Relaxed structures from a DFT study of CH3C(O)NC adsorbed on Ru(10-15)

They can include metastable forms and reference structures, such as a clean host or a free molecule. Learned potentials proposed many of the starting structures, and made any amorphous part.

A slab (C3H3NORu80), relaxed in rev-vdW-DF2 with the first 40 atoms held:
88
Lattice="12.5651 0 0 -1.1695 10.7792 0 0 0 25" pbc="T T F"
Ru 6.883 0.747 6
Ru 6.591 3.442 6
Ru 6.299 6.136 6
Ru 6.006 8.831 6
Ru 0.308 0.034 6.134
Ru 0.016 2.728 6.134
Ru -0.276 5.423 6.134
Ru -0.569 8.118 6.134
Ru 4.544 1.856 6.803
Ru 4.252 4.551 6.803
Ru 3.96 7.246 6.803
Ru 3.667 9.941 6.803
Ru 10.535 1.143 6.937
Ru 10.242 3.838 6.937
Ru 9.95 6.533 6.937
Ru 9.657 9.227 6.937
Ru 2.498 0.271 7.607
Ru 2.205 2.966 7.607
Ru 1.913 5.661 7.607
Ru 1.621 8.355 7.607
Ru 8.196 2.252 7.741
Ru 7.903 4.947 7.741
Ru 7.611 7.642 7.741
Ru 7.318 10.337 7.741
Ru 0.159 1.381 8.411
Ru -0.134 4.075 8.411
Ru -0.426 6.77 8.411
Ru -0.718 9.465 8.411
Ru 6.149 0.667 8.544
Ru 5.857 3.362 8.544
Ru 5.564 6.057 8.544
Ru 5.272 8.752 8.544
Ru 10.385 2.49 9.214
Ru 10.092 5.185 9.214
Ru 9.8 7.88 9.214
Ru 9.508 10.574 9.214
Ru 3.81 1.777 9.348
Ru 3.518 4.471 9.348
Ru 3.225 7.166 9.348
Ru 2.933 9.861 9.348
Ru 8.345 0.908 10.012
Ru 8.044 3.602 10.004
Ru 7.759 6.293 10.011
Ru 7.469 8.991 10.004
Ru 1.766 0.191 10.113
Ru 1.475 2.886 10.11
Ru 1.182 5.578 10.11
Ru 0.892 8.279 10.109
Ru 6.011 2.017 10.803
Ru 5.719 4.709 10.805
Ru 5.41 7.407 10.795
Ru 5.121 10.098 10.796
Ru 11.704 3.985 10.95
Ru 11.378 6.686 10.945
Ru 11.09 9.379 10.938
Ru 11.973 1.317 10.951
Ru 3.924 0.421 11.641
Ru 3.634 3.117 11.639
Ru 3.341 5.824 11.639
Ru 3.054 8.513 11.638
Ru 9.038 7.798 11.739
Ru 8.75 10.494 11.731
Ru 9.661 2.375 11.774
Ru 9.354 5.14 11.781
Ru 1.582 1.536 12.332
Ru 1.315 4.229 12.326
Ru 1 6.918 12.32
Ru 0.701 9.621 12.32
Ru 7.531 0.784 12.478
Ru 6.939 6.242 12.478
Ru 6.677 8.906 12.468
Ru 7.205 3.511 12.575
Ru 11.953 2.659 13.138
Ru 11.655 5.391 13.096
Ru 11.315 8.047 13.087
Ru 11.021 10.71 13.085
Ru 5.293 1.926 13.231
C 9.175 3.729 13.236
Ru 4.995 4.647 13.232
Ru 4.726 7.334 13.231
Ru 4.436 10.022 13.232
N 9.108 3.662 14.563
O 11.152 2.66 14.972
C 9.978 3.079 15.36
C 9.647 2.871 16.803
H 9.558 1.791 17
H 8.704 3.365 17.055
H 10.459 3.252 17.439

A slab (C3H3NORu80), relaxed in rev-vdW-DF2 with the first 40 atoms held:
88
Lattice="12.5651 0 0 -1.1695 10.7792 0 0 0 25" pbc="T T F"
Ru 6.883 0.747 6
Ru 6.591 3.442 6
Ru 6.299 6.136 6
Ru 6.006 8.831 6
Ru 0.308 0.034 6.134
Ru 0.016 2.728 6.134
Ru -0.276 5.423 6.134
Ru -0.569 8.118 6.134
Ru 4.544 1.856 6.803
Ru 4.252 4.551 6.803
Ru 3.96 7.246 6.803
Ru 3.667 9.941 6.803
Ru 10.535 1.143 6.937
Ru 10.242 3.838 6.937
Ru 9.95 6.533 6.937
Ru 9.657 9.227 6.937
Ru 2.498 0.271 7.607
Ru 2.205 2.966 7.607
Ru 1.913 5.661 7.607
Ru 1.621 8.355 7.607
Ru 8.196 2.252 7.741
Ru 7.903 4.947 7.741
Ru 7.611 7.642 7.741
Ru 7.318 10.337 7.741
Ru 0.159 1.381 8.411
Ru -0.134 4.075 8.411
Ru -0.426 6.77 8.411
Ru -0.718 9.465 8.411
Ru 6.149 0.667 8.544
Ru 5.857 3.362 8.544
Ru 5.564 6.057 8.544
Ru 5.272 8.752 8.544
Ru 10.385 2.49 9.214
Ru 10.092 5.185 9.214
Ru 9.8 7.88 9.214
Ru 9.508 10.574 9.214
Ru 3.81 1.777 9.348
Ru 3.518 4.471 9.348
Ru 3.225 7.166 9.348
Ru 2.933 9.861 9.348
Ru 8.346 0.907 10.006
Ru 8.046 3.604 10.015
Ru 7.738 6.295 9.994
Ru 7.457 8.995 10.008
Ru 1.768 0.187 10.115
Ru 1.48 2.885 10.117
Ru 1.183 5.578 10.117
Ru 0.888 8.273 10.119
Ru 5.994 2.004 10.8
Ru 5.712 4.719 10.803
Ru 5.42 7.396 10.807
Ru 5.116 10.109 10.797
Ru 11.966 1.295 10.942
Ru 11.407 6.685 10.939
Ru 11.687 4.005 10.954
Ru 11.099 9.369 10.951
Ru 3.933 0.43 11.638
Ru 3.649 3.114 11.643
Ru 3.339 5.816 11.644
Ru 9.623 2.415 11.734
Ru 9.363 5.049 11.724
Ru 9.053 7.867 11.719
Ru 3.046 8.511 11.652
Ru 8.746 10.489 11.739
Ru 1.571 1.53 12.323
Ru 1.303 4.21 12.329
Ru 1.009 6.926 12.322
Ru 0.7 9.615 12.334
Ru 7.561 0.822 12.474
Ru 7.239 3.478 12.478
Ru 6.643 8.938 12.475
Ru 6.966 6.212 12.61
Ru 11.911 2.629 13.085
Ru 11.309 8.043 13.134
Ru 11.024 10.738 13.088
Ru 5.317 1.939 13.239
Ru 5.026 4.635 13.234
Ru 11.644 5.341 13.16
C 8.894 6.468 13.17
Ru 4.729 7.334 13.238
Ru 4.431 10.026 13.234
N 9.96 6.52 14.06
C 10.139 5.707 15.167
H 8.455 4.447 15.344
O 11.331 5.36 15.401
C 8.971 5.219 15.946
H 8.245 6.026 16.116
H 9.308 4.775 16.889

A slab (C3H3NORu80), relaxed in rev-vdW-DF2 with the first 40 atoms held:
88
Lattice="12.5651 0 0 -1.1695 10.7792 0 0 0 25" pbc="T T F"
Ru 6.883 0.747 6
Ru 6.591 3.442 6
Ru 6.299 6.136 6
Ru 6.006 8.831 6
Ru 0.308 0.034 6.134
Ru 0.016 2.728 6.134
Ru -0.276 5.423 6.134
Ru -0.569 8.118 6.134
Ru 4.544 1.856 6.803
Ru 4.252 4.551 6.803
Ru 3.96 7.246 6.803
Ru 3.667 9.941 6.803
Ru 10.535 1.143 6.937
Ru 10.242 3.838 6.937
Ru 9.95 6.533 6.937
Ru 9.657 9.227 6.937
Ru 2.498 0.271 7.607
Ru 2.205 2.966 7.607
Ru 1.913 5.661 7.607
Ru 1.621 8.355 7.607
Ru 8.196 2.252 7.741
Ru 7.903 4.947 7.741
Ru 7.611 7.642 7.741
Ru 7.318 10.337 7.741
Ru 0.159 1.381 8.411
Ru -0.134 4.075 8.411
Ru -0.426 6.77 8.411
Ru -0.718 9.465 8.411
Ru 6.149 0.667 8.544
Ru 5.857 3.362 8.544
Ru 5.564 6.057 8.544
Ru 5.272 8.752 8.544
Ru 10.385 2.49 9.214
Ru 10.092 5.185 9.214
Ru 9.8 7.88 9.214
Ru 9.508 10.574 9.214
Ru 3.81 1.777 9.348
Ru 3.518 4.471 9.348
Ru 3.225 7.166 9.348
Ru 2.933 9.861 9.348
Ru 8.327 0.898 9.993
Ru 8.03 3.609 10.002
Ru 7.746 6.298 10.002
Ru 7.472 8.99 10.007
Ru 1.764 0.186 10.116
Ru 1.477 2.885 10.125
Ru 1.185 5.577 10.127
Ru 0.889 8.279 10.113
Ru 6.005 2.026 10.817
Ru 5.714 4.699 10.816
Ru 5.412 7.406 10.8
Ru 5.126 10.093 10.801
Ru 11.984 1.315 10.946
Ru 11.715 3.983 10.924
Ru 11.395 6.69 10.935
Ru 11.086 9.378 10.952
Ru 3.046 8.51 11.644
Ru 3.917 0.429 11.651
Ru 9.663 2.393 11.664
Ru 3.63 3.124 11.653
Ru 9.355 5.141 11.721
Ru 3.345 5.804 11.655
Ru 9.039 7.792 11.741
Ru 8.746 10.503 11.723
Ru 1.596 1.52 12.332
Ru 1.016 6.937 12.326
Ru 0.689 9.611 12.334
Ru 1.268 4.221 12.352
Ru 7.522 0.783 12.47
Ru 6.946 6.23 12.477
Ru 6.684 8.897 12.474
Ru 7.3 3.496 12.589
Ru 11.554 5.357 13.098
Ru 11.32 8.018 13.089
Ru 11.006 10.748 13.089
Ru 5.298 1.926 13.242
Ru 11.778 2.65 13.174
C 9.967 3.851 13.205
Ru 5.022 4.637 13.244
Ru 4.726 7.327 13.232
Ru 4.433 10.021 13.232
N 9.007 3.379 14.105
O 10.731 2.107 14.915
C 9.491 2.478 14.977
H 8.481 0.793 15.789
C 8.617 1.864 16.016
H 7.637 2.355 16.041
H 9.103 1.933 17

A slab (C3H3NORu80), relaxed in rev-vdW-DF2 with the first 40 atoms held:
88
Lattice="12.5651 0 0 -1.1695 10.7792 0 0 0 25" pbc="T T F"
Ru 6.883 0.747 6
Ru 6.591 3.442 6
Ru 6.299 6.136 6
Ru 6.006 8.831 6
Ru 0.308 0.034 6.134
Ru 0.016 2.728 6.134
Ru -0.276 5.423 6.134
Ru -0.569 8.118 6.134
Ru 4.544 1.856 6.803
Ru 4.252 4.551 6.803
Ru 3.96 7.246 6.803
Ru 3.667 9.941 6.803
Ru 10.535 1.143 6.937
Ru 10.242 3.838 6.937
Ru 9.95 6.533 6.937
Ru 9.657 9.227 6.937
Ru 2.498 0.271 7.607
Ru 2.205 2.966 7.607
Ru 1.913 5.661 7.607
Ru 1.621 8.355 7.607
Ru 8.196 2.252 7.741
Ru 7.903 4.947 7.741
Ru 7.611 7.642 7.741
Ru 7.318 10.337 7.741
Ru 0.159 1.381 8.411
Ru -0.134 4.075 8.411
Ru -0.426 6.77 8.411
Ru -0.718 9.465 8.411
Ru 6.149 0.667 8.544
Ru 5.857 3.362 8.544
Ru 5.564 6.057 8.544
Ru 5.272 8.752 8.544
Ru 10.385 2.49 9.214
Ru 10.092 5.185 9.214
Ru 9.8 7.88 9.214
Ru 9.508 10.574 9.214
Ru 3.81 1.777 9.348
Ru 3.518 4.471 9.348
Ru 3.225 7.166 9.348
Ru 2.933 9.861 9.348
Ru 8.347 0.91 10.014
Ru 8.046 3.6 10.006
Ru 7.763 6.291 10.013
Ru 7.469 8.991 10.008
Ru 1.766 0.191 10.114
Ru 1.475 2.883 10.107
Ru 1.182 5.584 10.107
Ru 0.889 8.275 10.114
Ru 6.012 2.013 10.799
Ru 5.714 4.713 10.801
Ru 5.412 7.41 10.794
Ru 5.117 10.095 10.797
Ru 11.708 3.996 10.941
Ru 11.086 9.382 10.936
Ru 11.961 1.307 10.959
Ru 11.378 6.678 10.96
Ru 3.925 0.418 11.641
Ru 3.635 3.114 11.633
Ru 3.34 5.827 11.64
Ru 3.054 8.515 11.635
Ru 9.038 7.795 11.741
Ru 8.746 10.495 11.74
Ru 9.653 2.377 11.786
Ru 9.353 5.138 11.785
Ru 1.568 1.538 12.33
Ru 1.353 4.237 12.297
Ru 0.984 6.914 12.331
Ru 0.7 9.619 12.318
Ru 7.531 0.782 12.478
Ru 6.936 6.242 12.477
Ru 6.674 8.905 12.471
Ru 7.182 3.508 12.573
Ru 11.97 2.688 13.12
Ru 11.682 5.332 13.12
Ru 11.306 8.066 13.089
Ru 11.021 10.715 13.088
Ru 5.289 1.924 13.23
C 9.109 3.716 13.244
Ru 4.993 4.646 13.231
Ru 4.723 7.333 13.231
Ru 4.434 10.021 13.234
N 9.139 3.716 14.583
O 11.428 3.963 14.811
C 10.199 3.828 15.325
C 10.121 3.812 16.813
H 9.082 3.702 17.142
H 10.729 2.983 17.208
H 10.546 4.743 17.218

A slab (C3H3NORu80), relaxed in rev-vdW-DF2 with the first 40 atoms held:
88
Lattice="12.5651 0 0 -1.1695 10.7792 0 0 0 25" pbc="T T F"
Ru 6.883 0.747 6
Ru 6.591 3.442 6
Ru 6.299 6.136 6
Ru 6.006 8.831 6
Ru 0.308 0.034 6.134
Ru 0.016 2.728 6.134
Ru -0.276 5.423 6.134
Ru -0.569 8.118 6.134
Ru 4.544 1.856 6.803
Ru 4.252 4.551 6.803
Ru 3.96 7.246 6.803
Ru 3.667 9.941 6.803
Ru 10.535 1.143 6.937
Ru 10.242 3.838 6.937
Ru 9.95 6.533 6.937
Ru 9.657 9.227 6.937
Ru 2.498 0.271 7.607
Ru 2.205 2.966 7.607
Ru 1.913 5.661 7.607
Ru 1.621 8.355 7.607
Ru 8.196 2.252 7.741
Ru 7.903 4.947 7.741
Ru 7.611 7.642 7.741
Ru 7.318 10.337 7.741
Ru 0.159 1.381 8.411
Ru -0.134 4.075 8.411
Ru -0.426 6.77 8.411
Ru -0.718 9.465 8.411
Ru 6.149 0.667 8.544
Ru 5.857 3.362 8.544
Ru 5.564 6.057 8.544
Ru 5.272 8.752 8.544
Ru 10.385 2.49 9.214
Ru 10.092 5.185 9.214
Ru 9.8 7.88 9.214
Ru 9.508 10.574 9.214
Ru 3.81 1.777 9.348
Ru 3.518 4.471 9.348
Ru 3.225 7.166 9.348
Ru 2.933 9.861 9.348
Ru 8.323 0.906 9.994
Ru 8.041 3.605 10.008
Ru 7.761 6.297 10.006
Ru 7.463 8.992 10.015
Ru 1.767 0.192 10.119
Ru 1.473 2.886 10.12
Ru 1.183 5.579 10.113
Ru 0.896 8.278 10.121
Ru 6.006 2.007 10.807
Ru 5.703 4.72 10.797
Ru 5.41 7.394 10.8
Ru 5.128 10.109 10.803
Ru 11.993 1.289 10.945
Ru 11.381 6.683 10.94
Ru 11.685 3.978 10.954
Ru 11.1 9.392 10.952
Ru 3.925 0.424 11.643
Ru 3.35 5.822 11.637
Ru 3.062 8.505 11.643
Ru 9.638 2.478 11.719
Ru 3.629 3.119 11.652
Ru 9.331 5.101 11.739
Ru 9.039 7.802 11.736
Ru 8.777 10.436 11.724
Ru 1.608 1.56 12.32
Ru 1.288 4.236 12.332
Ru 0.984 6.917 12.323
Ru 0.715 9.598 12.329
Ru 7.227 3.548 12.476
Ru 6.975 6.212 12.475
Ru 6.653 8.868 12.477
Ru 7.555 0.823 12.611
Ru 11.892 2.656 13.136
Ru 11.603 5.354 13.09
Ru 11.324 8.015 13.085
C 9.493 1.067 13.171
Ru 5.314 1.944 13.238
Ru 5.014 4.636 13.232
Ru 4.732 7.329 13.239
Ru 4.442 10.025 13.234
Ru 11.035 10.71 13.165
N 10.555 1.21 14.053
C 10.964 0.265 15.011
H 7.905 10.012 15.095
O 12.204 0.309 15.333
C 8.8 10.179 15.711
H 9.265 9.221 15.975
H 8.494 10.686 16.641
